Relaxed point defects in CsBGe4Se10 (I-4)

Each is one defect in a periodic cell, named by the atoms that it adds and removes. Nearby atoms may have rearranged, and its site needn't be the most stable one. Unless it was free, the lattice is the bulk crystal's, which may come from another functional.

Ge in place of one Cs atom (B3Cs2Ge13Se30, charge +1), relaxed in r2SCAN+rVV10:
48
Lattice="4.4353 4.4353 7.0825 -8.8707 8.8707 0 -13.306 -4.4353 7.0825" pbc="T T T"
Ge -10.607 8.351 1.312
Se -5.23 1.564 2.576
Se -12.329 7.343 2.645
Se -8.876 8.867 2.796
B -4.515 8.707 3.453
B -4.488 0.017 3.671
Se -13.545 4.355 4.263
Se -4.291 4.413 4.387
Se -6.013 7.831 4.541
Se -5.989 -0.947 4.64
Se -11.79 0.811 4.57
Se -2.843 0.79 4.672
Ge -12.725 2.645 5.701
Ge -3.701 2.641 5.806
Ge -13.916 6.107 5.83
Ge -5.007 6.159 5.848
Se -1.609 3.549 6.82
Se -12.086 -2.009 6.933
Se -10.768 3.241 6.893
Se -19.978 3.034 7.039
Se -12.033 6.907 7.004
Cs -8.815 0.064 7.11
Se -14.43 1.834 7.131
Se -15.85 5.615 7.123
Se -3.159 7.025 7.106
Se -6.001 10.756 7.12
Se -6.9 5.603 7.155
Se 1.868 5.749 7.17
Se -5.29 1.844 7.317
Ge -8.871 10.591 7.695
Ge -20.517 4.974 8.28
Ge -11.521 4.988 8.297
Ge -15.034 3.771 8.365
Ge -6.07 3.809 8.429
Ge -2.606 5.166 8.448
Se -18.659 5.796 9.425
Se -9.661 5.836 9.45
Se -16.822 2.785 9.538
Se -7.81 2.784 9.621
Se -13.267 4.409 9.812
Se -4.291 4.421 9.897
B -8.826 4.324 10.559
Se -9.273 -0.128 11.318
Se -10.407 3.438 11.537
Se -16.385 5.238 11.636
Ge -17.416 7.022 12.739
Ge -9.552 1.692 12.824
Cs -13.244 4.631 13.726

Ge in place of one B atom (B2Cs3Ge13Se30, charge +1), loosely relaxed in r2SCAN+rVV10:
48
Lattice="4.4353 4.4353 7.0825 -8.8707 8.8707 0 -13.306 -4.4353 7.0825" pbc="T T T"
Ge -10.547 8.187 1.177
Se -12.269 7.192 2.459
Se -5.499 1.877 2.576
Se -8.837 8.691 2.708
Ge -4.412 0.082 3.626
Se -13.544 4.389 4.326
Se -4.099 4.517 4.365
Se -5.99 7.972 4.542
Se -11.829 0.864 4.619
Se -6.17 -0.998 4.737
Se -2.617 1.089 4.751
Ge -5.014 6.223 5.739
Ge -12.753 2.677 5.78
Ge -14.004 6.089 5.902
Ge -3.675 2.833 5.955
Se -10.772 3.322 6.922
Se -6.963 5.5 6.879
Se -19.638 3.223 6.952
Se 1.896 5.562 7.019
Se -5.636 10.707 6.962
Se -12.165 -1.932 7.107
Se -3.291 7.138 7.083
Se -14.464 1.814 7.166
Se -5.431 1.934 7.245
Se -15.908 5.576 7.196
Se -12.215 6.965 7.169
Cs -8.821 8.717 7.154
Cs -8.952 0.061 7.306
Se -1.805 3.394 7.302
Ge -20.434 4.99 8.314
Ge -15.064 3.732 8.421
Ge -6.15 3.886 8.405
Ge -11.601 4.997 8.374
Ge -2.762 5.255 8.406
Se -16.91 2.835 9.545
Se -18.665 5.926 9.52
Se -7.929 2.914 9.565
Se -9.792 5.919 9.552
Se -13.288 4.305 9.887
Se -4.525 4.774 9.893
B -17.767 4.402 10.563
B -8.883 4.405 10.609
Se -8.888 -0.017 11.318
Se -10.418 3.471 11.604
Se -16.211 5.307 11.551
Ge -9.482 1.708 12.822
Ge -17.121 7.092 12.762
Cs -13.272 4.48 13.873

Ge in place of one B atom (B2Cs3Ge13Se30, charge -1), loosely relaxed in r2SCAN+rVV10:
48
Lattice="4.4353 4.4353 7.0825 -8.8707 8.8707 0 -13.306 -4.4353 7.0825" pbc="T T T"
Ge -10.636 8.474 1.815
Se -5.644 1.592 2.249
Se -8.521 9.357 2.79
Ge -4.68 -0.268 3.337
B -4.364 8.804 3.57
Se -2.776 0.913 4.14
Se -4.761 4.333 4.112
Se -13.172 4.506 4.367
Se -6.039 7.887 4.359
Se -11.697 0.995 4.619
Se -6.202 -0.943 5
Ge -4.006 2.568 5.543
Ge -5.18 6.112 5.609
Ge -12.648 2.74 5.873
Ge -13.901 6.108 5.947
Cs -8.776 8.981 6.529
Se -11.806 -1.913 6.84
Se -2.08 3.152 6.815
Se -3.309 6.898 6.811
Se -5.811 1.894 7.007
Se -19.565 3.258 7.002
Se -7.053 5.681 7.019
Cs -17.68 0.058 7.082
Se -10.709 3.296 7.143
Se -14.37 1.85 7.246
Se -15.792 5.544 7.238
Se -12.105 7.016 7.214
Se 2.031 5.803 7.261
Se -5.543 10.926 7.527
Cs -8.931 0.086 7.559
Ge -2.883 4.971 8.088
Ge -6.265 3.83 8.286
Ge -20.169 5.15 8.297
Ge -14.924 3.767 8.535
Ge -11.482 5.092 8.476
Se -8.525 11.259 9.173
Se -18.263 5.922 9.451
Se -9.686 6.034 9.639
Se -7.95 2.955 9.656
Se -4.485 4.425 9.718
Se -16.656 2.806 9.763
Se -13.195 4.462 9.989
B -8.805 4.503 10.696
Se -9.044 -0.089 11.517
Se -10.298 3.584 11.76
Se -16.295 5.239 11.915
Ge -9.423 1.758 12.976
Ge -17.209 7.105 13.068

Ge in place of one B atom (B2Cs3Ge13Se30, charge -2, atomic moments summing to 0.7 μB), loosely relaxed in r2SCAN+rVV10:
48
Lattice="4.4353 4.4353 7.0825 -8.8707 8.8707 0 -13.306 -4.4353 7.0825" pbc="T T T"
Cs -4.432 4.432 0.24
Ge -10.626 8.273 1.661
Se -5.609 1.472 2.21
Se -8.522 9.11 2.714
Ge -4.528 -0.379 3.258
Se -2.518 0.614 3.939
Se -5.096 4.453 4.134
Se -13.045 4.581 4.432
Se -5.953 8.097 4.518
Se -11.669 1.059 4.703
Se -6.105 -0.908 4.976
Ge -4.317 2.408 5.324
Ge -5.233 6.194 5.671
Ge -12.574 2.817 5.958
Ge -13.864 6.161 5.984
Cs -8.882 8.965 6.411
Se -2.318 3.069 6.633
Se -3.284 6.857 6.829
Se -11.826 -1.933 6.891
Se -19.46 3.277 6.869
Se -6.054 2.026 7.072
Se -14.361 1.916 7.24
Se 2.014 5.687 7.192
Se -7.057 5.878 7.192
Se -10.65 3.343 7.26
Se -15.759 5.591 7.27
Se -12.124 7.042 7.335
Se -5.463 10.759 7.286
Cs -8.952 0.097 7.581
Ge -2.877 4.857 8.019
Ge -20.156 5.065 8.267
Ge -6.342 3.928 8.363
Ge -14.94 3.788 8.572
Ge -11.456 5.134 8.591
Se -8.503 11.136 8.986
Se -18.277 5.912 9.422
Se -4.467 4.426 9.719
Se -16.676 2.786 9.762
Se -8.029 3.09 9.758
Se -9.748 6.15 9.813
Se -13.192 4.433 10.033
B -17.606 4.401 10.655
B -8.84 4.604 10.837
Se -8.944 -0.036 11.457
Se -16.118 5.324 11.729
Se -10.308 3.681 11.936
Ge -9.423 1.749 12.973
Ge -17.112 7.093 12.951
